Relaxed surfaces of Cu2HgSiSe4 (I-42m)

Miller indices refer to the conventional cell with roughly a = 5.7 Å, c = 10.9 Å. A slab's termination, or an adsorbate's site, needn't be the most stable one. Unless it was free, the lattice is the bulk crystal's, which may come from another functional.

A (211) slab (10 Cu, 5 Hg, 20 Se and 5 Si atoms), relaxed in r2SCAN+rVV10 with the first 16 atoms held:
40
Lattice="6.7559 0 0 -0.5301 10.5353 0 0 0 27.347" pbc="T T F"
Se 1.698 8.448 11.331
Si 6.226 8.978 11.552
Se 0.747 4.322 12.056
Cu 5.276 5.207 12.175
Se 0.075 0.565 12.436
Hg 4.327 1.435 12.798
Se 5.074 7.491 12.878
Cu 2.848 8.199 13.422
Se 4.126 3.898 13.824
Si 1.899 4.428 14.045
Se 2.646 10.307 14.549
Cu 0.949 0.656 14.668
Se 1.973 6.551 14.929
Hg 6.226 7.42 15.291
Se 0.747 2.941 15.371
Cu 5.276 3.649 15.914
Se 3.212 3.043 7.073
Se 0.417 5.919 7.704
Cu 1.188 3.765 7.883
Se 6.401 2.278 8.801
Si 4.272 3.097 9.014
Cu 5.544 6.742 9.038
Se 5.22 9.029 9.518
Hg 1.585 6.062 10.009
Se 4.169 5.168 10.087
Cu 3.192 9.908 10.263
Se 3.114 1.609 10.421
Cu 0.8 2.212 10.846
Se 6.046 9.91 16.315
Si 3.773 10.382 16.558
Se 5.071 5.742 17.065
Cu 2.659 6.724 17.327
Hg 2.347 3.191 17.425
Se 4.574 1.93 17.526
Cu 0.531 8.727 18.026
Se 2.859 8.992 18.092
Si -0.057 6.426 18.517
Se 1.773 5.195 19.003
Se 6.136 7.94 19.952
Hg 2.963 7.669 21.427

A (323) slab (16 Cu, 8 Hg, 32 Se and 8 Si atoms), relaxed in r2SCAN+rVV10 with the first 25 atoms held:
64
Lattice="10.5486 0 0 -3.9873 11.5695 0 0 0 26.3097" pbc="T T F"
Si 8.993 0.882 11.068
Se 4.364 10.257 11.326
Cu 5.274 2.127 11.432
Hg 1.555 3.372 11.795
Se 0.292 11.543 11.784
Se 0.561 0.896 11.97
Se 7.566 2.364 12.099
Cu 8.385 4.618 12.158
Si 4.666 5.863 12.522
Se 4.025 3.668 12.78
Cu 0.947 7.108 12.885
Se -0.048 4.954 13.238
Hg -2.771 8.353 13.249
Se 6.783 5.876 13.424
Se 3.24 7.344 13.553
Cu 4.058 9.598 13.612
Si 0.34 10.843 13.976
Se -0.302 8.649 14.234
Cu 0.608 0.519 14.339
Hg 7.438 1.764 14.703
Se 6.174 9.935 14.692
Se 2.456 10.857 14.878
Se 2.9 0.755 15.007
Cu 3.719 3.009 15.066
Si 0 4.255 15.43
Se -1.264 7.943 7.336
Se 2.111 10.293 7.42
Hg 5.493 9.364 7.749
Cu -0.155 9.975 7.71
Se 2.192 0.099 8.037
Cu 6.936 0.609 8.368
Se 9.087 1.37 8.86
Se 5.283 2.243 8.963
Se 1.796 3.835 8.962
Si 3.017 1.877 9.058
Cu -0.476 3.457 9.226
Hg 6.22 4.636 9.518
Si -1.182 7.512 9.476
Se 8.724 5.263 9.857
Cu 2.41 5.859 9.945
Hg 1.924 10.062 10.019
Se 4.643 6.575 10.306
Cu 5.779 8.694 10.257
Cu -1.731 11.47 10.415
Se 0.895 7.533 10.534
Se -2.49 9.034 10.668
Se -0.628 2.019 15.685
Cu 6.916 5.582 15.86
Se 5.803 3.366 16.136
Se 2.089 4.248 16.34
Hg 2.891 6.841 16.334
Cu -0.613 7.911 16.548
Se -1.374 5.633 16.596
Si 6.126 9.157 16.867
Se 5.49 6.994 17.138
Cu 2.454 10.482 17.322
Hg -0.927 11.117 17.368
Cu 8.683 1.225 17.623
Se 1.386 8.402 17.692
Si 6.378 2.09 17.935
Se -2.348 9.069 17.903
Se 4.741 10.505 18.086
Se 5.108 0.446 18.762
Se 7.981 2.854 19.164

A (112) slab (8 Cu, 4 Hg, 16 Se and 4 Si atoms), relaxed in r2SCAN+rVV10 with the first 12 atoms held:
32
Lattice="6.7559 0 0 0 8.1013 0 0 0 27.0275" pbc="T T F"
Hg 1.899 0 12.611
Cu 5.276 2.025 12.611
Si 1.899 4.051 12.611
Cu 5.276 6.076 12.611
Se 6.427 4.051 13.186
Se 3.05 2.255 13.474
Se 3.05 5.846 13.474
Se 6.151 0 13.554
Si 6.226 0 15.853
Cu 2.848 2.025 15.853
Hg 6.226 4.051 15.853
Cu 2.848 6.076 15.853
Se 4.531 0 6.924
Si 4.388 0 9.01
Hg 4.544 4.051 9.831
Se 2.219 0 9.889
Cu 0.997 1.935 9.952
Cu 0.997 6.166 9.952
Se 5.477 1.721 10.242
Se 5.477 6.38 10.242
Se 1.889 4.051 10.3
Se 3.997 0 16.413
Se 0.64 1.781 16.735
Se 0.64 6.321 16.735
Se 3.699 4.051 16.771
Cu 0.098 2.654 18.848
Cu 0.098 5.447 18.848
Hg 4.316 0 19.062
Si 3.681 4.051 19.072
Se 1.603 4.051 19.971
Se 4.861 2.317 20.062
Se 4.861 5.784 20.062

A (321) slab (14 Cu, 7 Hg, 28 Se and 7 Si atoms), relaxed in r2SCAN+rVV10 with the first 21 atoms held:
56
Lattice="6.7559 0 0 1.3684 16.7075 0 0 0 24.915" pbc="T T F"
Se 0.747 4.907 10.621
Cu 5.276 5.799 10.607
Se 3.596 15.168 10.861
Se 5.074 8.163 10.961
Si 1.368 15.725 11
Cu 2.848 8.944 11.393
Se 6.831 1.249 11.557
Hg 4.327 2.163 11.786
Se 2.646 11.197 12.193
Cu 7.175 12.089 12.179
Se 4.126 4.751 12.432
Se 6.973 14.453 12.533
Si 1.899 5.308 12.572
Cu 4.746 15.234 12.965
Se 1.973 7.539 13.129
Hg 6.226 8.453 13.358
Se 3.176 0.779 13.765
Cu 0.949 1.672 13.751
Se 6.025 11.041 14.004
Se 0.747 4.036 14.105
Si 3.797 11.598 14.144
Se 6.521 2.314 7.445
Se 5.143 9.068 7.405
Hg 3.645 15.208 7.375
Se 2.449 12.37 7.583
Cu 3.233 10.256 7.999
Se 4.641 5.425 8.251
Si 4.854 3.191 8.497
Cu 7.451 13.129 8.848
Se 7.113 15.461 8.982
Hg 2.398 6.39 9.148
Se 1.692 8.923 9.246
Se 3.103 2.013 9.342
Si 6.135 9.449 9.332
Cu 4.966 16.399 9.329
Cu 0.521 2.679 9.64
Hg 3.472 12.523 9.994
Se 6.125 11.654 10.08
Cu 5.236 4.734 14.613
Se 3.764 13.859 14.647
Hg 7.845 14.268 15.114
Se 6.403 0.442 15.292
Cu 2.977 8.056 15.342
Se 5.208 7.069 15.382
Si 4.277 1.179 15.765
Se 2.777 10.398 15.775
Hg 2.293 4.826 16.105
Cu 7.127 10.671 16.244
Se 4.46 3.382 16.442
Cu 5.233 14.367 16.446
Cu 1.397 0.317 16.676
Si 6.715 8.192 16.716
Se 6.933 12.976 17.093
Se 1.861 7.084 17.302
Se 4.831 16.547 17.418
Se 5.998 9.677 18.093

A (101) slab (12 Cu, 6 Hg, 24 Se and 6 Si atoms), relaxed in r2SCAN+rVV10:
48
Lattice="5.7285 0 0 0 12.2373 0 0 0 29.3262" pbc="T T F"
Se 4.502 4.288 7.673
Se 1.818 10.118 7.779
Hg 0.041 11.788 8.164
Cu 3 3.092 8.867
Se 1.427 6.487 8.904
Cu 0.405 8.579 8.953
Se 3.818 0.712 9.142
Si 5.659 4.876 9.466
Si 2.872 10.859 9.72
Se 1.095 2.93 10.114
Se 4.155 8.998 10.135
Cu 2.778 7.066 10.747
Cu 5.596 0.981 10.823
Se 4.508 5.537 11.388
Se 1.485 11.531 11.421
Hg 2.865 3.571 11.989
Hg 5.714 9.422 12.309
Se 4.386 1.466 12.865
Se 1.649 7.487 12.86
Cu 0.024 5.806 13.412
Cu 2.802 11.989 13.387
Se 1.31 3.94 14.191
Se 4.05 10.11 14.231
Si 5.716 2.118 14.627
Si 2.851 8.193 14.7
Se 1.186 0.201 15.095
Se 4.174 6.371 15.136
Cu 2.888 4.505 15.915
Cu 5.667 10.559 15.939
Se 4.513 2.824 16.466
Se 1.522 8.845 16.461
Hg 2.85 0.889 17.017
Hg 0.001 6.74 17.337
Se 1.644 4.775 17.938
Se 4.349 11.017 17.905
Cu 2.732 9.33 18.504
Cu 5.642 3.245 18.58
Se 1.291 1.314 19.192
Se 3.959 7.381 19.212
Si 0.008 11.69 19.606
Si 2.794 5.435 19.861
Se 0.953 9.6 20.184
Cu 3.269 1.732 20.373
Se 4.291 3.824 20.422
Cu 0.136 7.219 20.459
Hg 2.905 10.761 21.163
Se 4.682 0.193 21.547
Se 1.638 6.024 21.653

A (101) slab (6 Cu, 3 Hg, 12 Se and 3 Si atoms), relaxed in r2SCAN+rVV10 with the first 10 atoms held:
24
Lattice="5.7285 0 0 -2.8642 6.1187 0 0 0 28.5905" pbc="T T F"
Se -1.27 5.455 11.396
Hg 2.864 3.437 12.132
Se 4.459 1.419 12.868
Cu 0 5.826 13.398
Se 1.27 3.962 14.215
Si 0 2.096 14.663
Se 1.27 0.231 15.112
Cu 2.864 4.485 15.929
Se -1.27 2.773 16.458
Hg 2.864 0.755 17.194
Hg 1.161 1.862 6.898
Se -1.372 4.169 7.822
Cu 3.072 2.455 8.733
Se 4.196 0.37 8.966
Si -0.053 4.756 9.523
Se 1.2 2.859 10.17
Cu -0.12 0.924 10.775
Se 1.589 4.851 17.878
Cu -0.104 3.261 18.538
Se 1.197 1.346 19.2
Si 2.8 5.531 19.765
Se -1.524 3.824 20.336
Cu 3.24 1.679 20.353
Se 1.418 6.056 21.421

A (101) slab (6 Cu, 3 Hg, 12 Se and 3 Si atoms), relaxed in r2SCAN+rVV10 with the first 10 atoms held:
24
Lattice="5.7285 0 0 -2.8642 6.1187 0 0 0 28.5905" pbc="T T F"
Se -1.27 5.455 11.396
Hg 2.864 3.437 12.132
Se 4.459 1.419 12.868
Cu 0 5.826 13.398
Se 1.27 3.962 14.215
Si 0 2.096 14.663
Se 1.27 0.231 15.112
Cu 2.864 4.485 15.929
Se -1.27 2.773 16.458
Hg 2.864 0.755 17.194
Hg 1.189 1.008 7.325
Se -1.265 4.044 7.787
Cu 3.039 2.409 8.706
Se 4.213 0.361 8.983
Si -0.052 4.74 9.54
Se 1.207 2.873 10.162
Cu -0.098 0.938 10.793
Se 1.591 4.856 17.878
Cu -0.099 3.263 18.536
Se 1.202 1.351 19.206
Si 2.8 5.539 19.762
Se -1.522 3.834 20.33
Cu 3.248 1.69 20.357
Se 1.414 6.053 21.416

A (102) slab (12 Cu, 6 Hg, 24 Se and 6 Si atoms), relaxed in r2SCAN+rVV10:
48
Lattice="5.7285 0 0 0 15.7543 0 0 0 24.3195" pbc="T T F"
Se 1.72 2.236 6.904
Se 1.202 9.875 6.921
Se 1.36 6.169 7.115
Se 1.496 13.658 7.289
Hg 0.309 0.342 7.762
Cu 0.648 4.05 7.849
Cu 0.219 11.781 7.906
Si 0.526 8.063 8.008
Cu 2.357 9.613 8.98
Se 3.892 11.633 8.995
Cu 2.636 1.883 9.052
Se 4.313 7.976 9.128
Si 2.759 13.652 9.146
Hg 2.872 5.486 9.212
Se 4.551 3.525 9.308
Se 4.021 15.583 9.385
Hg 5.652 11.679 10.998
Se 1.312 1.809 11.095
Cu 5.569 7.593 11.115
Se 1.559 13.745 11.134
Cu 5.686 15.555 11.148
Se 1.467 9.417 11.203
Si 0.002 3.688 11.282
Se 1.211 5.644 11.344
Se 4.075 7.573 12.975
Si 2.866 9.529 13.038
Se 4.331 3.8 13.117
Cu 2.705 5.624 13.205
Se 4.176 11.408 13.224
Cu 2.822 13.416 13.172
Se 4.424 15.226 13.185
Hg 2.788 1.538 13.321
Se 1.156 13.388 14.934
Se 1.687 9.692 15.011
Hg 0.008 7.73 15.108
Se 1.449 5.241 15.192
Si 5.623 15.319 15.174
Se 1.028 1.584 15.325
Cu 5.221 3.604 15.34
Cu 5.5 11.334 15.268
Si 3.391 5.154 16.311
Cu 3.083 1.435 16.413
Cu 3.512 9.166 16.47
Hg 3.174 12.875 16.557
Se 4.36 15.313 17.031
Se 4.224 7.048 17.204
Se 4.066 3.341 17.399
Se 4.584 10.981 17.415

A (110) slab (6 Cu, 3 Hg, 12 Se and 3 Si atoms), relaxed in r2SCAN+rVV10:
24
Lattice="6.7559 0 0 -1.8985 6.4836 0 0 0 26.292" pbc="T T F"
Se 1.514 4.027 7.018
Cu -0.531 3.701 7.852
Se 2.583 0.93 8.868
Si 2.241 3.22 8.94
Se 4.485 3.845 9.251
Hg -1.552 6.394 9.511
Se 1.21 4.045 10.859
Cu 1.252 6.471 11.001
Cu 5.765 3.169 11.162
Se 5.449 0.808 11.36
Se 2.125 0.517 13.146
Hg 2.325 3.209 13.146
Se 4.838 4.155 13.146
Si 4.737 6.451 13.146
Se 5.449 0.808 14.932
Cu 5.765 3.169 15.129
Cu 1.252 6.471 15.291
Se 1.21 4.045 15.433
Hg -1.552 6.394 16.781
Se 4.485 3.845 17.041
Se 2.583 0.93 17.424
Si 2.241 3.22 17.352
Cu -0.531 3.701 18.44
Se 1.514 4.027 19.274

A (323) slab (16 Cu, 8 Hg, 32 Se and 8 Si atoms), relaxed in r2SCAN+rVV10 with the first 24 atoms held:
64
Lattice="10.5486 0 0 -3.9873 11.5695 0 0 0 25.4072" pbc="T T F"
Se -0.048 4.954 10.694
Hg -2.771 8.353 10.705
Se 6.783 5.876 10.88
Se 3.24 7.344 11.009
Cu 4.058 9.598 11.068
Si 0.34 10.843 11.432
Se -0.302 8.649 11.69
Cu 0.608 0.519 11.795
Se 6.174 9.935 12.148
Hg 7.438 1.764 12.158
Se 2.456 10.857 12.334
Se 2.9 0.755 12.462
Cu 3.719 3.009 12.522
Si 0 4.255 12.885
Se -0.642 2.06 13.143
Cu 6.83 5.5 13.249
Se 5.834 3.346 13.602
Hg 3.111 6.745 13.612
Se 2.116 4.268 13.788
Se -1.427 5.736 13.916
Cu -0.608 7.99 13.976
Si 6.222 9.235 14.339
Se 5.58 7.041 14.597
Cu 2.503 10.48 14.703
Se 8.444 5.027 6.947
Se 4.618 6.407 7.71
Se 0.945 7.005 7.822
Si -1.314 6.804 7.869
Se -2.52 8.764 7.917
Si 8.988 0.948 8.1
Cu 5.744 8.391 8.194
Hg 1.962 9.316 8.465
Se 4.394 10.242 8.768
Cu -1.788 10.766 8.865
Se 0.438 11.467 9.215
Cu 8.43 4.858 9.308
Se 0.534 0.754 9.379
Cu 5.518 1.996 9.508
Se 7.783 2.429 9.561
Hg 1.56 3.09 9.73
Si 4.68 5.926 9.843
Se 4.049 3.68 10.222
Cu 0.972 7.158 10.255
Se 1.498 8.296 15.085
Se -2.189 9.371 15.139
Hg 2.464 0.53 15.155
Se 4.879 10.881 15.321
Cu 9.664 1.825 15.517
Se 5.153 0.555 15.76
Si 5.857 2.772 15.848
Cu 2.069 3.782 16.182
Se 1.054 1.747 16.83
Se 7.899 2.73 16.829
Hg 8.656 5.324 16.762
Cu 5.043 6.277 16.869
Se 4.344 4.004 16.983
Hg 4.202 9.333 17.132
Cu -2.098 8.292 17.228
Si 1.287 7.443 17.262
Cu 0.627 10.672 17.38
Se 0.694 5.293 17.48
Se 6.998 6.795 18.105
Se 3.343 7.397 18.362
Se -0.104 8.826 18.441

A (103) slab (8 Cu, 4 Hg, 16 Se and 4 Si atoms), relaxed in r2SCAN+rVV10 with the first 12 atoms held:
32
Lattice="5.7285 0 0 -2.8642 10.1523 0 0 0 26.1221" pbc="T T F"
Hg 2.864 0.455 10.884
Se 4.459 2.571 11.252
Cu 2.864 4.319 11.646
Se -1.595 6.343 11.868
Si 2.864 8.183 12.409
Se -1.595 10.024 12.95
Cu 0 1.895 13.172
Se 1.595 3.643 13.566
Hg 0 5.759 13.934
Se 1.595 7.875 14.303
Cu 0 9.623 14.697
Se 4.134 1.494 14.918
Se 4.586 3.179 7.393
Se -1.023 7.323 7.723
Cu 2.929 1.842 8.101
Hg 3.154 5.434 8.363
Se 1.085 0.801 8.84
Cu -2.374 8.474 9.136
Si -0.005 2.799 9.317
Se 1.199 4.703 9.916
Cu -0.275 6.765 9.9
Se 1.52 8.406 10.556
Si 2.859 3.317 15.462
Se 4.038 5.242 15.973
Cu 2.554 7.204 16.426
Se -1.298 8.851 16.569
Hg 0.074 1.101 17.083
Cu 0.322 4.927 17.087
Se 1.723 3.058 17.419
Si 0.576 8.615 17.781
Se 1.325 6.617 18.366
Se 4.177 0.179 18.916

A (321) slab (14 Cu, 7 Hg, 28 Se and 7 Si atoms), relaxed in r2SCAN+rVV10 with the first 23 atoms held:
56
Lattice="6.7559 0 0 1.3684 16.7075 0 0 0 25.6757" pbc="T T F"
Cu 7.175 13.071 10.746
Se 4.402 5.376 10.911
Hg 1.899 6.29 11.139
Se 6.973 15.324 11.546
Cu 4.746 16.217 11.532
Se 1.698 8.878 11.786
Se 3.176 1.873 11.886
Si 6.226 9.435 11.925
Cu 0.949 2.654 12.318
Se 6.301 11.666 12.483
Hg 3.797 12.58 12.711
Se 0.747 4.907 13.118
Cu 5.276 5.799 13.104
Se 3.596 15.168 13.358
Se 5.074 8.163 13.458
Si 1.368 15.725 13.497
Cu 2.848 8.944 13.89
Se 6.831 1.249 14.054
Hg 4.327 2.163 14.283
Se 2.646 11.197 14.69
Cu 7.175 12.089 14.676
Se 4.126 4.751 14.93
Se 6.973 14.453 15.03
Se 4.06 6.588 6.808
Se 2.133 9.661 7.564
Si 2.382 7.434 7.86
Se 3.204 2.86 8.295
Hg 6.659 10.589 8.559
Se 6.144 13.151 8.561
Se 0.614 6.285 8.691
Si 3.896 13.612 8.8
Cu 1.35 4.094 8.987
Cu 4.708 6.885 9.044
Se 4.04 15.865 9.234
Cu 2.728 9.993 9.9
Hg 0.442 0.203 10.029
Se 5.026 9.116 9.978
Se 6.523 2.7 10.154
Si 4.198 3.144 10.222
Se 2.684 12.363 10.311
Si 1.887 5.282 15.109
Cu 4.648 15.348 15.544
Se 1.848 7.548 15.563
Cu 1.529 1.931 15.807
Hg 5.974 7.902 16.153
Se 5.949 10.708 16.164
Se 3.428 0.805 16.393
Hg 2.185 14.497 16.545
Se 0.875 4.033 16.686
Si 3.853 11.46 16.687
Cu 5.572 5.174 16.766
Cu 3.248 8.102 17.37
Se 4.319 13.631 17.416
Cu 0.929 10.719 17.577
Se 4.949 6.822 18.248
Se 2.971 10.269 18.398

A (314) slab (14 Cu, 7 Hg, 28 Se and 7 Si atoms), relaxed in r2SCAN+rVV10 with the first 20 atoms held:
56
Lattice="6.7559 0 0 -1.8985 17.4517 0 0 0 24.4551" pbc="T T F"
Se 5.479 0.142 10.795
Hg 4.327 2.556 10.832
Si 0 11.282 10.832
Se 1.151 9.295 10.966
Se 4.528 11.069 11.366
Cu 0.949 4.437 11.585
Cu 3.378 13.163 11.585
Se 1.824 2.206 11.707
Si 4.327 6.317 12.337
Se 1.151 12.629 12.3
Hg 0 15.043 12.337
Se 5.479 4.33 12.471
Se 2.099 6.104 12.87
Cu 0.949 8.197 13.09
Cu 3.378 16.923 13.09
Se 4.252 14.693 13.212
Si 1.899 1.352 13.842
Se 5.479 7.664 13.805
Hg 4.327 10.078 13.842
Se 1.151 16.816 13.976
Se 2.646 16.916 7.102
Se 1.237 1.428 7.437
Se 3.243 9.713 7.441
Cu 3.556 1.481 7.752
Se 4.801 3.421 8.092
Cu 5.116 10.748 8.105
Hg 2.762 12.101 8.195
Si 0.232 2.98 8.643
Se -0.003 12.216 8.719
Se 1.335 4.919 9.19
Si 2.426 16.324 9.18
Cu -0.933 14.315 9.271
Cu 3.702 4.99 9.374
Se 3.491 14.248 9.467
Cu 0.882 0.953 9.792
Cu 3.4 9.578 9.831
Hg 0.056 7.168 9.881
Se 0.202 16.221 9.91
Se 4.206 7.146 10.173
Se 6.343 1.357 14.272
Se 1.794 9.813 14.638
Cu 0.832 12.092 14.646
Cu 5.081 3.546 14.696
Se 2.969 2.638 15.338
Si 4.241 13.65 15.313
Hg 1.541 4.963 15.476
Se 5.418 11.737 15.558
Cu 0.651 15.181 15.597
Hg 4.713 17.001 15.923
Cu 5.286 6.949 16.145
Se 2.137 13.455 16.109
Si 1.483 8.402 16.383
Se 5.984 4.723 16.471
Se 2.984 6.882 16.914
Se -1.316 14.891 16.922
Se -0.389 8.686 17.402

A (213) slab (10 Cu, 5 Hg, 20 Se and 5 Si atoms), relaxed in r2SCAN+rVV10 with the first 14 atoms held:
40
Lattice="6.7559 0 0 2.4287 12.5769 0 0 0 24.311" pbc="T T F"
Se 4.528 11.593 10.235
Hg 4.327 3.078 10.724
Se 5.479 0.677 10.976
Cu 7.705 5.035 11.246
Se 1.824 2.835 11.635
Si 4.327 6.992 11.768
Se 5.479 5.035 12.139
Se 2.099 6.844 12.323
Cu 7.705 8.949 12.29
Hg 4.327 10.906 12.812
Se 5.479 8.504 13.065
Cu 5.276 0.286 13.335
Se 8.58 10.663 13.723
Si 1.899 2.243 13.857
Se 7.033 12.077 7.396
Se 1.34 1.419 7.523
Cu 3.662 1.603 7.792
Se 4.917 3.556 7.834
Si 7.067 3.115 8.476
Se 1.425 5.093 8.767
Cu 3.766 5.179 9.014
Se 4.34 7.444 9.482
Si 6.781 11.749 9.53
Hg 7 7.363 9.59
Cu 3.478 9.62 9.686
Cu 0.924 1.25 9.91
Se 7.935 9.763 10.061
Se 3.049 0.258 14.247
Se 6.342 2.263 14.296
Cu 5.05 4.43 14.405
Se 2.921 3.718 15.177
Hg 1.504 6.126 15.199
Cu 5.332 7.987 15.453
Si 8.589 9.826 15.914
Cu 5.001 11.388 16.042
Hg 6.632 0.655 16.15
Se 5.927 5.785 16.058
Se 3.058 7.968 16.244
Se 6.476 9.702 16.691
Se 3.03 11.242 17.378

A (110) slab (6 Cu, 3 Hg, 12 Se and 3 Si atoms), relaxed in r2SCAN+rVV10 with the first 8 atoms held:
24
Lattice="6.7559 0 0 -1.8985 6.4836 0 0 0 24.4965" pbc="T T F"
Se 5.605 0.863 11.121
Cu 3.378 0 11.35
Cu -0.949 3.242 11.35
Se 1.277 4.104 11.58
Hg 0 0 13.376
Se 2.503 0.942 13.376
Si 2.429 3.242 13.376
Se 4.657 3.816 13.376
Se 1.093 4.242 6.772
Se 5.688 0.8 7.461
Cu -0.596 3.094 7.817
Cu 1.72 6.186 7.817
Hg 2.156 3.446 8.973
Si 6.745 0.008 9.283
Se 2.191 0.713 9.401
Se 4.789 4.18 9.401
Se 1.274 4.107 15.182
Cu 3.398 0.048 15.436
Cu 5.767 3.209 15.436
Se 5.668 0.815 15.677
Hg 2.827 2.943 16.968
Si -1.818 6.423 17.473
Se 2.337 0.453 17.564
Se 5.079 4.113 17.564

A (111) slab (12 Cu, 6 Hg, 24 Se and 6 Si atoms), relaxed in r2SCAN+rVV10 with the first 20 atoms held:
48
Lattice="8.1013 0 0 -4.0507 11.5475 0 0 0 25.0761" pbc="T T F"
Se -1.796 6.41 10.42
Se 1.796 6.41 10.42
Cu 2.025 1.821 10.863
Cu 6.076 1.821 10.863
Se 0 3.086 11.092
Se 4.051 2.925 11.522
Hg 0 10.127 11.812
Si 4.051 10.127 11.812
Se -2.255 11.474 12.316
Se 2.255 11.474 12.316
Cu -2.025 6.884 12.76
Cu 2.025 6.884 12.76
Se 4.051 8.15 12.988
Se 0 7.988 13.419
Hg 0 3.642 13.708
Si 4.051 3.642 13.708
Se 2.255 4.99 14.213
Se 5.846 4.99 14.213
Cu 2.025 0.4 14.657
Cu 6.076 0.4 14.657
Se 4.051 4.702 7.021
Si 4.051 0.036 7.485
Cu 2.14 3.622 7.652
Cu 5.961 3.622 7.652
Se 0 4.588 7.67
Hg 0 0.396 8.498
Se 2.329 1.44 8.5
Se 5.773 1.44 8.5
Se 0 9.78 9.091
Cu -1.894 8.543 9.516
Cu 1.894 8.543 9.516
Hg 4.051 4.99 9.612
Se 4.051 9.476 9.58
Si 0 5.086 9.863
Se 4.051 1.668 14.883
Se 0 1.505 15.4
Si 0 8.77 15.614
Hg 4.051 8.616 15.809
Se -1.801 10.077 16.144
Se 1.801 10.077 16.144
Cu 2.05 5.693 16.535
Cu 6.051 5.693 16.535
Se 0 6.884 16.898
Hg 4.051 2.988 17.124
Si 0 2.738 17.264
Se 4.051 6.561 17.383
Se 1.767 3.733 18.166
Se 6.334 3.733 18.166

A (215) slab (14 Cu, 7 Hg, 28 Se and 7 Si atoms), relaxed in r2SCAN+rVV10 with the first 21 atoms held:
56
Lattice="10.5486 0 0 -2.7714 10.178 0 0 0 25.6148" pbc="T T F"
Cu 0.608 1.148 10.788
Se 8.865 1.818 11.014
Si 0 8.06 11.201
Se -2.116 8.963 11.201
Cu 2.163 4.795 11.615
Se 0.048 5.88 11.934
Hg 4.327 1.53 12.028
Se 1.858 2.519 12.309
Cu 3.719 8.443 12.441
Se 1.427 9.114 12.667
Si 5.882 5.178 12.854
Se 3.766 6.08 12.854
Cu 8.046 1.913 13.267
Se 5.93 2.997 13.587
Hg 7.438 8.825 13.68
Se 4.968 9.815 13.961
Cu -0.947 5.56 14.094
Se 7.309 6.231 14.32
Si 1.216 2.295 14.507
Se 9.648 3.198 14.506
Cu 0.608 9.208 14.92
Se 8.075 1.062 7.302
Se 7.439 6.863 7.333
Hg 6.679 9.187 7.276
Se -0.511 4.408 7.823
Cu -0.996 6.686 8.215
Se 1.408 1.321 8.458
Si 1.34 3.517 8.595
Cu 3.436 0.385 8.991
Se 0.596 8.218 8.955
Se 3.087 4.72 9.303
Se 5.363 1.562 9.441
Si 7.528 0.766 9.467
Hg 2.995 7.448 9.546
Cu 7.26 7.623 9.603
Cu 5.174 3.794 9.861
Se 5.011 8.785 10.309
Hg 8.956 4.41 10.416
Se 6.532 5.476 10.651
Se 1.31 0.104 15.167
Hg 2.966 5.886 15.576
Se 0.276 6.931 15.623
Cu 5.355 2.592 15.937
Se 2.804 3.23 15.871
Si 4.286 9.555 16.174
Se 4.981 0.243 16.29
Cu 6.846 6.388 16.772
Cu 7.682 9.632 16.863
Se 4.507 7.409 16.955
Hg 8.043 2.83 17.099
Cu 1.079 3.903 17.161
Si -1.185 6.307 17.259
Se 6.004 4.258 17.45
Se 8.481 0.366 17.673
Se 8.091 7.815 18.249
Se -0.586 4.565 18.517

A (312) slab (12 Cu, 6 Hg, 24 Se and 6 Si atoms), relaxed in r2SCAN+rVV10 with the first 20 atoms held:
48
Lattice="6.7559 0 0 -2.9588 15.2899 0 0 0 24.2511" pbc="T T F"
Se 3.176 1.067 10.158
Se 4.402 4.7 10.31
Se 5.074 8.468 10.548
Se -0.731 12.656 10.505
Cu 0.949 1.676 10.81
Hg 1.899 5.499 10.81
Cu 2.848 9.321 10.81
Si 3.797 13.144 10.81
Se 2.646 11.461 11.875
Se -2.884 15.094 12.028
Se 1.698 7.761 12.223
Se 0.747 3.572 12.265
Hg 4.327 0.603 12.527
Cu 5.276 4.426 12.527
Si -0.53 8.248 12.527
Cu 0.419 12.071 12.527
Se 5.074 6.565 13.593
Se -0.455 10.198 13.746
Se 4.126 2.865 13.941
Se 0.217 13.967 13.983
Se 4.085 6.969 6.717
Se 3.248 3.075 7.124
Hg -0.585 14.686 7.105
Se 1.863 9.621 7.865
Si 2.397 7.385 7.998
Cu 1.272 3.777 8.133
Se 0.625 6.034 8.451
Se -0.237 2.075 8.732
Se 2.885 13.48 8.744
Cu 4.71 6.66 8.947
Si 4.356 2.734 9.005
Cu 2.511 11.239 9.403
Cu 0.722 14.196 9.357
Hg -0.131 10.325 9.462
Si 1.869 3.216 14.282
Cu 2.787 7.141 14.315
Cu -2 14.859 14.259
Hg 3.711 10.855 15.103
Hg 0.2 6.176 15.164
Se 0.888 1.613 15.512
Cu 5.294 1.569 15.557
Se 2.321 5.056 15.66
Cu 0.938 10.236 15.685
Se 3.652 13.327 15.713
Se 2.671 8.729 16.02
Si 1.377 13.708 15.998
Se 0.281 12.015 16.985
Se 4.179 0.341 17.13
